Relaxed structures from a DFT study of interstitial Na at the intrinsic stacking fault on (111) in GaP (F-43m)

They can include metastable forms, forms that only their symmetry keeps from distorting, and reference structures, such as a clean host or a free molecule. Many lattices were held, and may come from another functional. Learned potentials proposed many of the starting structures, and made any amorphous part.

A periodic cell with the fault and a point defect at one site (96 Ga, 1 Na and 96 P atoms, charge +1), relaxed in r2SCAN:
193
Lattice="11.5961 -6.695 0 0 13.3901 0 0 0 25.2799" pbc="T T T"
P 9.66 -3.346 2.338
P 3.866 -0.016 2.325
P 7.734 -0.002 2.34
P 11.593 0.002 2.337
P 9.668 3.349 2.338
P 1.919 3.355 2.325
P 5.813 3.355 2.325
P 3.866 6.698 2.34
P 7.735 6.697 2.338
P 11.594 6.693 2.34
P 1.933 10.038 2.338
P 5.798 10.038 2.337
Ga 3.866 2.231 3.023
Ga 7.731 -4.464 3.126
Ga 11.588 -4.465 3.114
Ga 5.803 -1.123 3.115
Ga 9.665 -1.117 3.127
Ga 7.739 2.23 3.115
Ga 1.93 5.586 3.115
Ga 5.801 5.587 3.115
Ga 9.662 5.578 3.127
Ga 0 8.927 3.126
Ga 3.866 8.928 3.127
Ga 1.928 12.267 3.115
P 3.865 2.231 5.389
P 11.568 -4.457 5.487
P 5.804 -1.143 5.488
P 9.665 -1.118 5.499
P 7.756 2.238 5.488
P 1.913 5.597 5.488
P 5.817 5.597 5.488
P 9.66 5.577 5.499
P -0.001 8.926 5.498
P 3.864 8.929 5.499
P 7.73 8.926 5.498
P 1.925 12.246 5.488
Ga 1.865 1.076 6.236
Ga 5.863 1.077 6.237
Ga 3.865 4.539 6.237
Ga 7.743 -2.24 6.292
Ga 11.593 -2.232 6.293
Ga 9.676 1.108 6.291
Ga 7.732 4.464 6.293
Ga 11.582 4.454 6.292
Ga 1.932 7.825 6.292
Ga 5.797 7.825 6.291
Ga 9.649 7.803 6.292
Ga 3.865 11.155 6.293
Na 3.863 2.23 7.867
P 7.737 -2.248 8.66
P 11.571 -2.219 8.661
P 1.84 1.062 8.696
P 5.887 1.062 8.697
P 9.679 1.115 8.66
P 11.586 4.446 8.66
P 7.752 4.475 8.661
P 3.863 4.566 8.697
P 1.922 7.824 8.66
P 5.805 7.824 8.66
P 9.644 7.81 8.66
P 3.864 11.13 8.661
Ga 9.658 -3.359 9.473
Ga 5.807 -3.347 9.474
Ga 3.863 -0.074 9.514
Ga 7.812 -0.049 9.498
Ga 9.665 3.336 9.473
Ga 1.867 3.382 9.514
Ga 5.859 3.383 9.514
Ga 11.511 6.646 9.498
Ga 0.005 6.702 9.474
Ga 7.722 6.702 9.473
Ga 3.863 6.789 9.498
Ga 1.921 10.043 9.473
P 9.663 -3.351 11.844
P 5.798 -3.346 11.845
P 9.661 3.344 11.845
P 0.001 6.695 11.845
P 7.726 6.695 11.844
P 1.929 10.044 11.845
P 3.863 -0.008 11.866
P 7.742 -0.008 11.858
P 1.925 3.35 11.866
P 5.802 3.35 11.866
P 3.863 6.709 11.858
P 11.582 6.687 11.858
Ga 1.923 1.11 12.645
Ga 5.804 1.11 12.645
Ga 3.863 4.472 12.645
Ga 7.732 -2.24 12.652
Ga 11.584 -2.227 12.654
Ga 9.669 1.117 12.652
Ga 7.739 4.468 12.654
Ga 11.591 4.455 12.652
Ga 1.926 7.817 12.652
Ga 5.801 7.816 12.652
Ga 9.653 7.812 12.652
Ga 3.863 11.146 12.655
P 9.661 -5.578 15.02
P 7.73 -2.233 15.02
P 11.592 -2.229 15.022
P 1.93 1.115 15.014
P 5.799 1.115 15.014
P 9.664 1.117 15.02
P 3.864 4.466 15.014
P 7.733 4.466 15.022
P 1.93 7.812 15.02
P 5.799 7.812 15.02
P -0.001 11.157 15.02
P 3.864 11.155 15.022
Ga 5.798 -3.348 15.812
Ga 9.661 -3.347 15.812
Ga 3.865 -0.001 15.804
Ga 7.732 0 15.806
Ga 1.931 3.348 15.804
Ga 5.799 3.349 15.804
Ga 9.664 3.348 15.813
Ga -0.001 6.697 15.812
Ga 3.864 6.697 15.807
Ga 7.73 6.697 15.812
Ga 11.593 6.694 15.807
Ga 1.931 10.042 15.812
P 5.798 -3.347 18.171
P 9.663 -3.347 18.171
P 0 0.001 18.167
P 3.865 0.001 18.165
P 7.73 0.001 18.167
P 1.933 3.348 18.165
P 5.798 3.348 18.165
P 9.664 3.348 18.171
P 0 6.696 18.171
P 3.865 6.695 18.167
P 7.731 6.696 18.171
P 1.932 10.043 18.171
Ga 7.731 -4.462 18.957
Ga 1.933 -1.114 18.952
Ga 5.798 -1.114 18.952
Ga 9.662 -1.114 18.953
Ga 0.001 2.233 18.952
Ga 3.865 2.233 18.951
Ga 7.73 2.232 18.952
Ga 1.933 5.579 18.952
Ga 5.798 5.58 18.952
Ga 9.665 5.581 18.954
Ga 0 8.928 18.957
Ga 3.865 8.926 18.953
P 7.732 -4.462 21.32
P 1.934 -1.115 21.316
P 5.799 -1.115 21.316
P 9.663 -1.114 21.317
P 0.001 2.233 21.316
P 3.866 2.233 21.316
P 7.731 2.233 21.316
P 1.934 5.58 21.316
P 5.799 5.58 21.316
P 9.666 5.581 21.317
P 0.001 8.928 21.32
P 3.866 8.925 21.317
Ga 9.665 -5.577 22.101
Ga 3.866 -2.233 22.096
Ga 7.731 -2.23 22.101
Ga 1.934 1.117 22.099
Ga 5.799 1.116 22.099
Ga 9.663 1.118 22.101
Ga -0.001 4.465 22.096
Ga 3.866 4.465 22.099
Ga 7.734 4.466 22.096
Ga 1.934 7.811 22.101
Ga 5.799 7.81 22.101
Ga 0.002 11.16 22.101
P 9.665 -5.577 24.467
P 7.731 -2.231 24.467
P 11.592 -2.229 24.462
P 1.933 1.116 24.466
P 5.8 1.115 24.466
P 9.663 1.118 24.468
P 3.866 4.465 24.466
P 7.737 4.467 24.462
P 1.934 7.81 24.468
P 5.799 7.81 24.468
P 0.003 11.159 24.468
P 3.866 11.153 24.462
Ga 5.799 -3.349 25.247
Ga 9.663 -3.346 25.248
Ga 0.001 0 25.249
Ga 3.867 -0.007 25.236
Ga 7.733 0 25.25
Ga 9.667 3.349 25.248
Ga 1.928 3.351 25.236
Ga 5.805 3.351 25.236
Ga -0.001 6.697 25.248
Ga 3.867 6.696 25.25
Ga 7.734 6.697 25.248
Ga 1.934 10.041 25.248

A periodic cell with the fault and a point defect at one site (96 Ga, 1 Na and 96 P atoms, charge +1), relaxed in r2SCAN:
193
Lattice="11.5961 -6.695 0 0 13.3901 0 0 0 25.2799" pbc="T T T"
P 9.661 -3.348 2.34
P 0.001 0.002 2.334
P 3.863 0 2.339
P 7.725 0.002 2.333
P 11.594 0 2.339
P 1.931 3.347 2.339
P 5.795 3.347 2.338
P 9.661 3.347 2.34
P 3.863 6.691 2.333
P 7.728 6.695 2.34
P 1.93 10.042 2.34
P 5.796 10.042 2.339
Ga 7.729 -4.463 3.122
Ga 1.931 -1.115 3.12
Ga 5.796 -1.115 3.12
Ga 9.656 -1.113 3.113
Ga -0.001 2.231 3.12
Ga 3.863 2.232 3.121
Ga 7.728 2.231 3.12
Ga 11.594 2.231 3.122
Ga 1.932 5.578 3.12
Ga 5.795 5.578 3.12
Ga 9.666 5.582 3.113
Ga 3.863 8.921 3.113
P 1.93 -1.115 5.493
P 5.797 -1.115 5.493
P 9.649 -1.109 5.482
P -0.001 2.23 5.493
P 3.864 2.231 5.495
P 7.728 2.23 5.493
P 11.594 2.231 5.493
P 1.932 5.579 5.493
P 5.794 5.578 5.493
P 9.674 5.586 5.482
P 3.863 8.912 5.482
P 7.729 8.926 5.493
Ga 11.582 -2.225 6.24
Ga 7.741 4.47 6.24
Ga 3.864 11.144 6.24
Ga 9.661 -5.576 6.277
Ga 7.726 -2.234 6.277
Ga 1.934 1.117 6.278
Ga 5.794 1.117 6.277
Ga 9.662 1.119 6.277
Ga 3.863 4.46 6.277
Ga 1.928 7.81 6.277
Ga 5.799 7.809 6.277
Ga 0.001 11.156 6.277
P 9.672 -5.569 8.648
P 7.716 -2.228 8.648
P 11.513 -2.184 8.611
P 9.652 1.126 8.648
P 7.811 4.51 8.61
P 1.928 7.797 8.648
P 5.801 7.797 8.648
P 3.865 11.064 8.611
P 0.013 11.161 8.648
P 1.934 1.117 8.658
P 5.795 1.116 8.658
P 3.864 4.461 8.658
Ga 3.865 -0.157 9.391
Ga 1.797 3.426 9.391
Ga 5.932 3.425 9.391
Ga 9.633 -3.348 9.454
Ga 7.732 -0.001 9.453
Ga 11.581 0.026 9.454
Ga 9.693 3.347 9.453
Ga 3.865 6.697 9.453
Ga 7.744 6.721 9.453
Ga 11.594 6.694 9.452
Ga 1.916 10.017 9.454
Ga 5.813 10.017 9.454
Na 3.864 2.231 10.541
P 9.653 -3.348 11.828
P 3.865 -0.065 11.839
P 7.742 -0.007 11.828
P 11.591 0.009 11.828
P 9.674 3.347 11.828
P 1.876 3.38 11.839
P 5.853 3.379 11.839
P 3.865 6.708 11.828
P 7.736 6.704 11.828
P 11.584 6.688 11.827
P 1.927 10.033 11.828
P 5.804 10.033 11.828
Ga 9.663 -5.574 12.638
Ga 7.726 -2.235 12.638
Ga 1.902 1.098 12.647
Ga 5.828 1.097 12.647
Ga 9.663 1.122 12.638
Ga 3.865 4.498 12.647
Ga 1.928 7.808 12.638
Ga 5.803 7.808 12.638
Ga 0.004 11.155 12.638
Ga 11.544 -2.202 12.657
Ga 7.782 4.493 12.656
Ga 3.866 11.098 12.657
P 9.665 -5.576 15.008
P 7.73 -2.232 15.008
P 11.589 -2.226 15.018
P 1.933 1.116 15.009
P 5.8 1.116 15.009
P 9.664 1.119 15.008
P 3.866 4.464 15.009
P 7.74 4.468 15.017
P 1.932 7.809 15.008
P 5.801 7.809 15.008
P 3.867 11.149 15.018
P 0.004 11.158 15.008
Ga 9.659 -3.348 15.807
Ga 3.867 -0.004 15.798
Ga 7.736 -0.002 15.802
Ga 1.93 3.35 15.798
Ga 9.671 3.347 15.807
Ga 5.803 3.35 15.798
Ga -0.001 6.702 15.807
Ga 3.867 6.699 15.803
Ga 7.735 6.701 15.807
Ga 11.593 6.693 15.803
Ga 1.931 10.038 15.807
Ga 5.804 10.038 15.807
P 5.8 -3.349 18.165
P 9.663 -3.347 18.165
P 0.001 0 18.162
P 3.866 -0.001 18.158
P 7.731 0.001 18.162
P 1.933 3.348 18.158
P 5.8 3.348 18.158
P 9.666 3.348 18.165
P 0 6.697 18.165
P 3.866 6.695 18.162
P 7.733 6.697 18.165
P 1.933 10.041 18.165
Ga 1.934 -1.116 18.95
Ga 5.799 -1.116 18.95
Ga 0.001 2.232 18.95
Ga 3.866 2.232 18.945
Ga 7.732 2.232 18.95
Ga 1.933 5.58 18.95
Ga 5.8 5.58 18.95
Ga 7.732 -4.463 18.955
Ga 9.664 -1.115 18.952
Ga 9.665 5.58 18.952
Ga 0.001 8.927 18.955
Ga 3.866 8.926 18.952
P 7.731 -4.463 21.317
P 1.933 -1.116 21.313
P 5.798 -1.116 21.313
P 9.663 -1.115 21.315
P 0.001 2.232 21.313
P 3.865 2.232 21.309
P 7.73 2.232 21.313
P 1.933 5.579 21.313
P 5.798 5.579 21.313
P 9.664 5.58 21.315
P 0 8.927 21.317
P 3.866 8.926 21.315
Ga 9.664 -5.579 22.101
Ga 3.865 -2.231 22.1
Ga 7.731 -2.231 22.101
Ga 1.934 1.117 22.098
Ga 5.797 1.116 22.098
Ga 9.663 1.116 22.101
Ga 0 4.463 22.1
Ga 3.865 4.463 22.098
Ga 7.731 4.464 22.1
Ga 1.933 7.811 22.101
Ga 5.798 7.81 22.101
Ga 0.001 11.159 22.101
P 9.662 -5.579 24.466
P 3.864 -2.231 24.466
P 7.73 -2.232 24.466
P 1.933 1.117 24.464
P 5.795 1.116 24.463
P 9.662 1.116 24.466
P -0.001 4.463 24.466
P 3.864 4.462 24.463
P 7.73 4.463 24.466
P 1.932 7.811 24.466
P 5.797 7.811 24.466
P -0.001 11.158 24.467
Ga 5.797 -3.347 25.25
Ga 0.001 0.001 25.246
Ga 3.864 0 25.249
Ga 7.728 0.001 25.246
Ga 1.932 3.347 25.249
Ga 5.797 3.348 25.249
Ga -0.001 6.695 25.25
Ga 3.864 6.693 25.246
Ga 9.663 -3.348 25.251
Ga 9.662 3.347 25.251
Ga 7.729 6.695 25.251
Ga 1.932 10.043 25.251

A periodic cell with the fault and a point defect at one site (96 Ga, 1 Na and 96 P atoms, charge +1), relaxed in r2SCAN:
193
Lattice="11.5961 -6.695 0 0 13.3901 0 0 0 25.2799" pbc="T T T"
P 11.594 -6.695 2.342
P 5.796 -3.346 2.34
P 9.663 -3.348 2.34
P 3.864 0.001 2.344
P 7.73 0 2.343
P 1.932 3.347 2.344
P 5.796 3.347 2.344
P 9.66 3.347 2.34
P 0 6.694 2.34
P 3.864 6.695 2.343
P 7.728 6.694 2.34
P 1.932 10.044 2.34
Ga 7.729 -4.463 3.118
Ga 1.931 -1.115 3.127
Ga 5.796 -1.115 3.127
Ga 9.663 -1.116 3.125
Ga -0.001 2.231 3.127
Ga 3.864 2.232 3.13
Ga 7.729 2.232 3.127
Ga 11.595 2.232 3.118
Ga 1.932 5.579 3.127
Ga 5.796 5.579 3.127
Ga 9.661 5.579 3.125
Ga 3.864 8.928 3.125
P 7.73 -4.463 5.484
P 1.932 -1.115 5.496
P 5.797 -1.115 5.496
P 9.665 -1.117 5.493
P -0.001 2.231 5.496
P 3.864 2.232 5.5
P 7.729 2.231 5.497
P 1.932 5.579 5.496
P 5.797 5.579 5.497
P 9.66 5.578 5.493
P -0.001 8.927 5.484
P 3.865 8.929 5.493
Ga 3.864 -2.23 6.279
Ga 7.732 -2.235 6.269
Ga 1.932 1.116 6.28
Ga 5.798 1.115 6.28
Ga 9.666 1.116 6.269
Ga 0 4.462 6.279
Ga 3.864 4.464 6.28
Ga 7.729 4.463 6.28
Ga 11.594 4.46 6.269
Ga 1.93 7.814 6.269
Ga 5.8 7.814 6.269
Ga 9.659 7.811 6.269
P 7.734 -2.24 8.637
P 9.672 1.118 8.637
P 11.593 4.454 8.637
P 1.927 7.817 8.637
P 5.804 7.817 8.637
P 9.654 7.813 8.637
P 3.865 -2.231 8.651
P 1.931 1.115 8.655
P 5.799 1.115 8.655
P 0 4.462 8.651
P 3.865 4.465 8.655
P 7.73 4.463 8.651
Ga 9.665 -3.351 9.436
Ga 5.8 -3.345 9.436
Ga 3.865 -0.002 9.439
Ga 7.745 -0.008 9.4
Ga 1.931 3.348 9.44
Ga 5.799 3.348 9.439
Ga 9.662 3.344 9.436
Ga 0.004 6.695 9.436
Ga 3.866 6.711 9.4
Ga 7.727 6.695 9.436
Ga 11.583 6.687 9.4
Ga 1.931 10.045 9.436
P 9.674 -3.359 11.818
P 5.804 -3.333 11.818
P 3.866 0.002 11.831
P 7.815 -0.048 11.782
P 1.935 3.346 11.831
P 5.796 3.346 11.831
P 9.654 3.336 11.819
P 11.513 6.647 11.782
P 0.016 6.692 11.818
P 7.717 6.692 11.819
P 3.866 6.792 11.782
P 1.928 10.057 11.818
Ga 7.746 -2.259 12.627
Ga 11.594 -2.231 12.626
Ga 1.796 1.036 12.565
Ga 5.935 1.036 12.565
Ga 9.695 1.116 12.627
Ga 11.582 4.436 12.627
Ga 7.733 4.464 12.626
Ga 3.865 4.622 12.564
Ga 1.917 7.837 12.627
Ga 5.815 7.837 12.627
Ga 9.633 7.811 12.627
Ga 3.866 11.156 12.625
Na 3.866 2.233 13.704
P 7.737 -2.241 15.001
P 11.585 -2.225 15
P 1.879 1.084 15.012
P 5.854 1.084 15.012
P 9.674 1.116 15.001
P 3.865 4.527 15.012
P 7.742 4.47 15
P 11.591 4.454 15.001
P 1.928 7.821 15.001
P 5.804 7.82 15.001
P 9.653 7.811 15.001
P 3.866 11.145 15
Ga 9.664 -3.353 15.805
Ga 5.804 -3.345 15.805
Ga 3.866 -0.035 15.815
Ga 7.782 -0.03 15.824
Ga 9.664 3.342 15.805
Ga 1.903 3.365 15.815
Ga 5.828 3.365 15.815
Ga 0.005 6.698 15.805
Ga 7.726 6.698 15.805
Ga 11.546 6.666 15.823
Ga 3.865 6.755 15.823
Ga 1.928 10.046 15.805
P 5.799 -3.348 18.164
P 9.662 -3.349 18.164
P 3.865 -0.001 18.167
P 7.736 -0.004 18.175
P 1.932 3.348 18.167
P 5.798 3.347 18.167
P 9.664 3.347 18.164
P 0 6.696 18.164
P 3.865 6.702 18.175
P 7.73 6.696 18.164
P 11.59 6.691 18.174
P 1.931 10.042 18.164
Ga 7.73 -4.464 18.958
Ga 11.591 -4.464 18.957
Ga 5.8 -1.12 18.957
Ga 9.669 -1.12 18.963
Ga 3.865 2.231 18.955
Ga 7.735 2.231 18.957
Ga 1.93 5.583 18.957
Ga 5.8 5.583 18.957
Ga 9.657 5.575 18.962
Ga 0 8.927 18.957
Ga 3.865 8.934 18.963
Ga 1.93 12.27 18.957
P 7.729 -4.464 21.318
P 1.931 -1.116 21.317
P 5.797 -1.116 21.318
P 9.664 -1.117 21.321
P -0.001 2.231 21.317
P 3.864 2.231 21.316
P 7.729 2.231 21.317
P 11.595 2.231 21.318
P 1.932 5.579 21.318
P 5.796 5.579 21.317
P 9.66 5.578 21.321
P 3.864 8.929 21.321
Ga 9.662 -5.579 22.107
Ga 3.864 -2.23 22.108
Ga 7.73 -2.232 22.107
Ga 1.932 1.116 22.106
Ga 5.797 1.115 22.107
Ga 9.662 1.116 22.107
Ga 0 4.462 22.108
Ga 3.864 4.463 22.106
Ga 7.728 4.462 22.108
Ga 11.595 4.462 22.107
Ga 1.932 7.811 22.107
Ga 5.797 7.811 22.107
P 3.863 -2.23 24.47
P 7.729 -2.231 24.47
P 1.931 1.116 24.47
P 5.796 1.116 24.47
P 9.661 1.115 24.47
P 0 4.462 24.47
P 3.863 4.463 24.47
P 7.727 4.462 24.47
P 11.594 4.463 24.47
P 1.931 7.811 24.47
P 5.796 7.811 24.47
P 9.661 7.811 24.47
Ga 11.594 -6.695 25.256
Ga 5.796 -3.347 25.254
Ga 9.662 -3.348 25.255
Ga 3.864 0.001 25.258
Ga 7.729 0 25.257
Ga 11.595 -0.001 25.254
Ga 1.932 3.347 25.257
Ga 5.795 3.347 25.258
Ga 9.661 3.347 25.255
Ga 3.864 6.695 25.257
Ga 7.728 6.694 25.255
Ga 1.931 10.043 25.255

A periodic cell with the fault and a point defect at one site (96 Ga, 1 Na and 96 P atoms, charge +1), relaxed in r2SCAN:
193
Lattice="11.5961 -6.695 0 0 13.3901 0 0 0 25.2799" pbc="T T T"
P 5.802 -3.35 2.344
P 9.666 -3.351 2.34
P 3.87 -0.004 2.34
P 7.722 0.004 2.332
P 1.937 3.344 2.343
P 5.804 3.344 2.34
P 9.667 3.344 2.345
P 0.004 6.693 2.34
P 3.87 6.694 2.34
P 7.748 6.699 2.333
P 1.936 10.024 2.333
P 0.002 13.385 2.34
Ga 7.734 -4.463 3.129
Ga 5.8 -1.121 3.129
Ga 9.655 -1.112 3.089
Ga 0.003 2.228 3.118
Ga 3.87 2.228 3.119
Ga 7.736 2.231 3.129
Ga 1.937 5.577 3.117
Ga 5.815 5.583 3.089
Ga 9.669 5.573 3.129
Ga 0.001 8.923 3.129
Ga 3.873 8.923 3.129
Ga 1.937 12.257 3.089
P 7.743 -4.456 5.501
P 11.586 -4.474 5.493
P 5.788 -1.117 5.5
P 9.571 -1.064 5.462
P 3.881 2.221 5.495
P 7.725 2.238 5.501
P 1.936 5.591 5.493
P 5.897 5.631 5.462
P 9.68 5.578 5.501
P -0.001 8.91 5.501
P 3.874 8.91 5.5
P 1.936 12.16 5.462
Ga 11.443 -2.145 6.234
Ga 1.936 0.933 6.236
Ga 4.025 4.55 6.235
Ga 7.699 -2.239 6.307
Ga 5.81 1.107 6.306
Ga 9.653 1.145 6.307
Ga 11.579 4.431 6.307
Ga 7.769 4.455 6.307
Ga 1.937 7.817 6.305
Ga 5.816 7.84 6.307
Ga 9.658 7.802 6.306
Ga 3.891 11.126 6.307
Na 1.935 3.346 7.098
P 7.731 -2.233 8.668
P 11.582 -2.225 8.678
P 1.936 1.092 8.679
P 5.802 1.111 8.668
P 9.663 1.114 8.668
P 3.887 4.47 8.679
P 7.739 4.462 8.668
P 1.937 7.807 8.668
P 5.807 7.809 8.668
P 9.667 7.807 8.668
P 0.004 11.149 8.668
P 3.87 11.149 8.668
Ga 9.653 -3.356 9.473
Ga 3.88 -0.015 9.473
Ga 7.734 -0.003 9.47
Ga 5.817 3.339 9.473
Ga 9.668 3.343 9.471
Ga 0 6.707 9.473
Ga 3.874 6.707 9.473
Ga 7.736 6.691 9.47
Ga 11.588 6.68 9.473
Ga 1.937 10.037 9.47
Ga 5.803 10.038 9.471
Ga 1.936 3.344 9.659
P 5.802 -3.351 11.842
P 9.664 -3.353 11.844
P 3.874 -0.006 11.844
P 7.735 -0.004 11.841
P 5.807 3.342 11.844
P 9.668 3.344 11.841
P 0.004 6.697 11.844
P 3.87 6.696 11.844
P 7.735 6.692 11.842
P 1.937 10.039 11.841
P 0 13.384 11.844
P 1.937 3.344 11.959
Ga 7.731 -2.234 12.643
Ga 5.805 1.111 12.646
Ga 9.664 1.115 12.643
Ga 7.739 4.462 12.643
Ga 1.937 7.811 12.646
Ga 5.805 7.81 12.643
Ga 9.665 7.806 12.646
Ga 0.004 11.151 12.643
Ga 3.87 11.151 12.643
Ga 11.569 -2.217 12.667
Ga 1.937 1.076 12.667
Ga 3.901 4.478 12.667
P 9.67 -5.582 15.017
P 3.872 -2.236 15.014
P 7.736 -2.234 15.014
P 1.938 1.105 15.031
P 5.804 1.113 15.017
P 9.668 1.114 15.014
P -0.001 4.465 15.031
P 3.878 4.464 15.031
P 7.738 4.461 15.014
P 1.939 7.808 15.017
P 5.805 7.809 15.014
P 0.006 11.154 15.014
Ga 5.805 -3.35 15.805
Ga 9.663 -3.352 15.811
Ga 3.876 -0.007 15.811
Ga 7.737 -0.003 15.806
Ga 1.938 3.345 15.805
Ga 5.811 3.343 15.811
Ga 9.669 3.345 15.805
Ga 0.004 6.699 15.812
Ga 3.873 6.699 15.811
Ga 7.737 6.692 15.806
Ga 1.939 10.04 15.806
Ga 0.001 13.382 15.812
P 5.804 -3.349 18.167
P 9.667 -3.35 18.171
P 3.872 -0.003 18.171
P 7.736 -0.002 18.168
P 1.938 3.346 18.166
P 5.805 3.345 18.171
P 9.669 3.345 18.167
P 0.005 6.695 18.171
P 3.871 6.695 18.171
P 7.736 6.693 18.168
P 1.938 10.041 18.168
P 0.004 13.387 18.172
Ga 7.734 -4.466 18.954
Ga 1.938 -1.119 18.954
Ga 5.805 -1.119 18.954
Ga 9.668 -1.117 18.954
Ga 0.005 2.23 18.952
Ga 3.87 2.23 18.952
Ga 7.738 2.229 18.954
Ga 1.938 5.578 18.952
Ga 5.804 5.578 18.954
Ga 9.667 5.576 18.955
Ga 0.005 8.927 18.954
Ga 3.871 8.927 18.954
P 7.735 -4.465 21.319
P 1.938 -1.118 21.32
P 5.803 -1.118 21.319
P 9.668 -1.117 21.32
P 0.006 2.231 21.317
P 3.869 2.231 21.317
P 7.736 2.23 21.319
P 1.938 5.576 21.317
P 5.803 5.577 21.319
P 9.668 5.577 21.319
P 0.005 8.925 21.319
P 3.871 8.926 21.319
Ga 9.67 -5.58 22.098
Ga 3.87 -2.233 22.102
Ga 7.736 -2.234 22.102
Ga 1.938 1.114 22.101
Ga 5.802 1.114 22.098
Ga 9.668 1.115 22.102
Ga 0.005 4.461 22.101
Ga 3.87 4.462 22.101
Ga 7.736 4.461 22.102
Ga 1.938 7.808 22.097
Ga 5.803 7.809 22.102
Ga 0.005 11.156 22.102
P 9.671 -5.58 24.465
P 3.87 -2.235 24.47
P 7.735 -2.234 24.47
P 1.937 1.114 24.469
P 5.799 1.115 24.464
P 9.667 1.114 24.47
P 0.005 4.46 24.469
P 3.87 4.461 24.469
P 7.736 4.461 24.47
P 1.938 7.804 24.464
P 5.804 7.809 24.47
P 0.004 11.154 24.47
Ga 9.668 -3.35 25.248
Ga 0.005 -0.003 25.248
Ga 3.87 -0.003 25.249
Ga 7.73 0 25.244
Ga 5.803 3.345 25.248
Ga 0.005 6.692 25.247
Ga 3.871 6.692 25.248
Ga 7.741 6.695 25.244
Ga 1.937 10.034 25.244
Ga 5.803 -3.35 25.252
Ga 1.938 3.345 25.25
Ga 9.668 3.345 25.253
